Relaxed surfaces of BeZn2 (P4/mmm)

Miller indices refer to the conventional cell with roughly a = 4.0 Å, c = 2.5 Å. A slab's termination, or an adsorbate's site, needn't be the most stable one. Unless it was free, the lattice is the bulk crystal's, which may come from another functional.

A (110) slab (6 Be and 12 Zn atoms), relaxed in RPBE:
18
Lattice="2.5455 0 0 0 11.7072 0 0 0 22.7204" pbc="T T F"
Be 0 0.042 7.606
Zn 1.273 9.896 8.168
Zn 1.273 1.797 8.417
Zn 1.273 7.043 8.539
Zn 1.273 4.564 8.666
Be 0 8.658 9.81
Be 0 3.039 10.089
Zn 1.273 10.198 11.143
Zn 1.273 1.463 11.36
Zn 1.273 7.317 11.36
Zn 1.273 4.436 11.577
Be 0 11.595 12.631
Be 0 5.976 12.911
Zn 1.273 10.07 14.054
Zn 1.273 7.591 14.181
Zn 1.273 1.13 14.303
Zn 1.273 4.738 14.552
Be 0 2.884 15.114

A (110) slab with Cl added as an adsorbate (18 Be, 1 Cl and 36 Zn atoms), relaxed in RPBE with the first 33 atoms held:
55
Lattice="7.6365 0 0 0 11.7072 0 0 0 22.7204" pbc="T T F"
Be 0 0.042 6.356
Be 2.546 0.042 6.356
Be 5.091 0.042 6.356
Zn 1.273 9.896 6.918
Zn 3.818 9.896 6.918
Zn 6.364 9.896 6.918
Zn 1.273 1.797 7.167
Zn 3.818 1.797 7.167
Zn 6.364 1.797 7.167
Zn 1.273 7.043 7.289
Zn 3.818 7.043 7.289
Zn 6.364 7.043 7.289
Zn 1.273 4.564 7.416
Zn 3.818 4.564 7.416
Zn 6.364 4.564 7.416
Be 0 8.658 8.56
Be 2.546 8.658 8.56
Be 5.091 8.658 8.56
Be 0 3.039 8.839
Be 2.546 3.039 8.839
Be 5.091 3.039 8.839
Zn 1.273 10.198 9.893
Zn 3.818 10.198 9.893
Zn 6.364 10.198 9.893
Zn 1.273 1.463 10.11
Zn 3.818 1.463 10.11
Zn 6.364 1.463 10.11
Zn 1.273 7.317 10.11
Zn 3.818 7.317 10.11
Zn 6.364 7.317 10.11
Zn 1.273 4.436 10.327
Zn 3.818 4.436 10.327
Zn 6.364 4.436 10.327
Be 2.558 11.612 11.42
Be 5.091 11.628 11.432
Be 7.624 11.612 11.42
Be 5.091 5.928 11.711
Be 2.559 5.95 11.691
Be 7.623 5.95 11.691
Zn 1.273 1.409 12.841
Zn 1.273 10.076 12.783
Zn 3.818 10.061 12.797
Zn 6.363 10.061 12.797
Zn 1.273 7.577 12.933
Zn 3.818 7.578 12.94
Zn 6.364 7.578 12.94
Zn 3.802 1.191 13.12
Zn 6.38 1.191 13.12
Zn 1.273 4.465 13.077
Zn 3.797 4.646 13.358
Zn 6.385 4.646 13.357
Be 5.092 2.86 14.119
Be 0.043 2.839 14.324
Be 2.503 2.839 14.324
Cl 1.274 2.679 16.006

A (110) slab with Cl added as an adsorbate (18 Be, 1 Cl and 36 Zn atoms), relaxed in RPBE with the first 33 atoms held:
55
Lattice="7.6365 0 0 0 11.7072 0 0 0 22.7204" pbc="T T F"
Be 0 0.042 6.356
Be 2.546 0.042 6.356
Be 5.091 0.042 6.356
Zn 1.273 9.896 6.918
Zn 3.818 9.896 6.918
Zn 6.364 9.896 6.918
Zn 1.273 1.797 7.167
Zn 3.818 1.797 7.167
Zn 6.364 1.797 7.167
Zn 1.273 7.043 7.289
Zn 3.818 7.043 7.289
Zn 6.364 7.043 7.289
Zn 1.273 4.564 7.416
Zn 3.818 4.564 7.416
Zn 6.364 4.564 7.416
Be 0 8.658 8.56
Be 2.546 8.658 8.56
Be 5.091 8.658 8.56
Be 0 3.039 8.839
Be 2.546 3.039 8.839
Be 5.091 3.039 8.839
Zn 1.273 10.198 9.893
Zn 3.818 10.198 9.893
Zn 6.364 10.198 9.893
Zn 1.273 1.463 10.11
Zn 3.818 1.463 10.11
Zn 6.364 1.463 10.11
Zn 1.273 7.317 10.11
Zn 3.818 7.317 10.11
Zn 6.364 7.317 10.11
Zn 1.273 4.436 10.327
Zn 3.818 4.436 10.327
Zn 6.364 4.436 10.327
Be 0 11.619 11.425
Be 2.541 11.602 11.403
Be 5.096 11.602 11.403
Be 0 5.95 11.697
Be 2.533 5.96 11.679
Be 5.104 5.96 11.679
Zn 3.818 10.047 12.79
Zn 1.273 10.081 12.803
Zn 6.364 10.081 12.803
Zn 1.272 7.591 12.945
Zn 3.818 7.578 12.934
Zn 6.364 7.591 12.945
Zn 1.264 1.309 12.981
Zn 6.372 1.309 12.981
Zn 3.818 1.071 13.105
Zn 1.26 4.569 13.233
Zn 6.377 4.569 13.233
Zn 3.818 4.795 13.365
Be 2.664 2.878 13.979
Be 4.972 2.878 13.979
Be 0 2.843 14.424
Cl 0 2.641 16.32

A (110) slab (18 Be and 36 Zn atoms), relaxed in RPBE with the first 33 atoms held:
54
Lattice="7.6365 0 0 0 11.7072 0 0 0 22.7204" pbc="T T F"
Be 0 0.042 6.356
Be 2.546 0.042 6.356
Be 5.091 0.042 6.356
Zn 1.273 9.896 6.918
Zn 3.818 9.896 6.918
Zn 6.364 9.896 6.918
Zn 1.273 1.797 7.167
Zn 3.818 1.797 7.167
Zn 6.364 1.797 7.167
Zn 1.273 7.043 7.289
Zn 3.818 7.043 7.289
Zn 6.364 7.043 7.289
Zn 1.273 4.564 7.416
Zn 3.818 4.564 7.416
Zn 6.364 4.564 7.416
Be 0 8.658 8.56
Be 2.546 8.658 8.56
Be 5.091 8.658 8.56
Be 0 3.039 8.839
Be 2.546 3.039 8.839
Be 5.091 3.039 8.839
Zn 1.273 10.198 9.893
Zn 3.818 10.198 9.893
Zn 6.364 10.198 9.893
Zn 1.273 1.463 10.11
Zn 3.818 1.463 10.11
Zn 6.364 1.463 10.11
Zn 1.273 7.317 10.11
Zn 3.818 7.317 10.11
Zn 6.364 7.317 10.11
Zn 1.273 4.436 10.327
Zn 3.818 4.436 10.327
Zn 6.364 4.436 10.327
Be 0 11.597 11.393
Be 2.545 11.597 11.393
Be 5.091 11.597 11.394
Be 0.002 5.972 11.668
Be 2.544 5.972 11.668
Be 5.091 5.971 11.667
Zn 1.273 10.077 12.811
Zn 3.817 10.068 12.801
Zn 6.364 10.068 12.801
Zn 1.273 7.609 12.915
Zn 3.818 7.601 12.916
Zn 6.364 7.6 12.916
Zn 1.273 1.144 13.05
Zn 3.818 1.138 13.056
Zn 6.364 1.138 13.056
Zn 1.273 4.732 13.302
Zn 3.818 4.735 13.305
Zn 6.364 4.735 13.305
Be 2.547 2.884 13.891
Be 5.092 2.884 13.89
Be 7.635 2.884 13.891

A (110) slab with OH added as an adsorbate (18 Be, 1 H, 1 O and 36 Zn atoms), relaxed in RPBE with the first 33 atoms held:
56
Lattice="7.6365 0 0 0 11.7072 0 0 0 22.7204" pbc="T T F"
Be 0 0.042 6.356
Be 2.546 0.042 6.356
Be 5.091 0.042 6.356
Zn 1.273 9.896 6.918
Zn 3.818 9.896 6.918
Zn 6.364 9.896 6.918
Zn 1.273 1.797 7.167
Zn 3.818 1.797 7.167
Zn 6.364 1.797 7.167
Zn 1.273 7.043 7.289
Zn 3.818 7.043 7.289
Zn 6.364 7.043 7.289
Zn 1.273 4.564 7.416
Zn 3.818 4.564 7.416
Zn 6.364 4.564 7.416
Be 0 8.658 8.56
Be 2.546 8.658 8.56
Be 5.091 8.658 8.56
Be 0 3.039 8.839
Be 2.546 3.039 8.839
Be 5.091 3.039 8.839
Zn 1.273 10.198 9.893
Zn 3.818 10.198 9.893
Zn 6.364 10.198 9.893
Zn 1.273 1.463 10.11
Zn 3.818 1.463 10.11
Zn 6.364 1.463 10.11
Zn 1.273 7.317 10.11
Zn 3.818 7.317 10.11
Zn 6.364 7.317 10.11
Zn 1.273 4.436 10.327
Zn 3.818 4.436 10.327
Zn 6.364 4.436 10.327
Be 2.574 11.612 11.419
Be 5.092 11.637 11.442
Be 7.61 11.612 11.419
Be 2.57 5.95 11.691
Be 5.09 5.924 11.719
Be 7.609 5.95 11.691
Zn 1.273 1.435 12.778
Zn 1.277 10.078 12.764
Zn 3.823 10.07 12.808
Zn 6.367 10.07 12.808
Zn 1.269 7.573 12.923
Zn 3.815 7.58 12.943
Zn 6.359 7.58 12.943
Zn 1.272 4.457 13.036
Zn 3.794 1.209 13.151
Zn 6.389 1.209 13.152
Zn 3.791 4.63 13.386
Zn 6.39 4.631 13.387
Be 5.091 2.854 14.173
Be 0.116 2.84 14.383
Be 2.43 2.84 14.383
O 1.273 2.748 15.56
H 1.273 1.97 16.138

A (110) slab with OH added as an adsorbate (18 Be, 1 H, 1 O and 36 Zn atoms), relaxed in RPBE with the first 33 atoms held:
56
Lattice="7.6365 0 0 0 11.7072 0 0 0 22.7204" pbc="T T F"
Be 0 0.042 6.356
Be 2.546 0.042 6.356
Be 5.091 0.042 6.356
Zn 1.273 9.896 6.918
Zn 3.818 9.896 6.918
Zn 6.364 9.896 6.918
Zn 1.273 1.797 7.167
Zn 3.818 1.797 7.167
Zn 6.364 1.797 7.167
Zn 1.273 7.043 7.289
Zn 3.818 7.043 7.289
Zn 6.364 7.043 7.289
Zn 1.273 4.564 7.416
Zn 3.818 4.564 7.416
Zn 6.364 4.564 7.416
Be 0 8.658 8.56
Be 2.546 8.658 8.56
Be 5.091 8.658 8.56
Be 0 3.039 8.839
Be 2.546 3.039 8.839
Be 5.091 3.039 8.839
Zn 1.273 10.198 9.893
Zn 3.818 10.198 9.893
Zn 6.364 10.198 9.893
Zn 1.273 1.463 10.11
Zn 3.818 1.463 10.11
Zn 6.364 1.463 10.11
Zn 1.273 7.317 10.11
Zn 3.818 7.317 10.11
Zn 6.364 7.317 10.11
Zn 1.273 4.436 10.327
Zn 3.818 4.436 10.327
Zn 6.364 4.436 10.327
Be 2.488 11.608 11.402
Be 5.002 11.641 11.429
Be 7.518 11.615 11.407
Be 0.087 5.944 11.699
Be 2.698 5.949 11.714
Be 5.211 5.917 11.734
Zn 1.248 1.39 12.792
Zn 0.798 9.997 12.78
Zn 3.34 10 12.844
Zn 5.884 9.988 12.815
Zn 1.708 7.671 12.902
Zn 4.257 7.679 12.908
Zn 6.802 7.671 12.925
Zn 1.355 4.456 13.04
Zn 6.374 1.141 13.175
Zn 3.776 1.154 13.173
Zn 3.868 4.628 13.387
Zn 6.466 4.615 13.381
Be 5.121 2.827 14.161
Be 0.149 2.822 14.376
Be 2.46 2.817 14.376
O 1.304 2.738 15.557
H 1.305 1.962 16.138
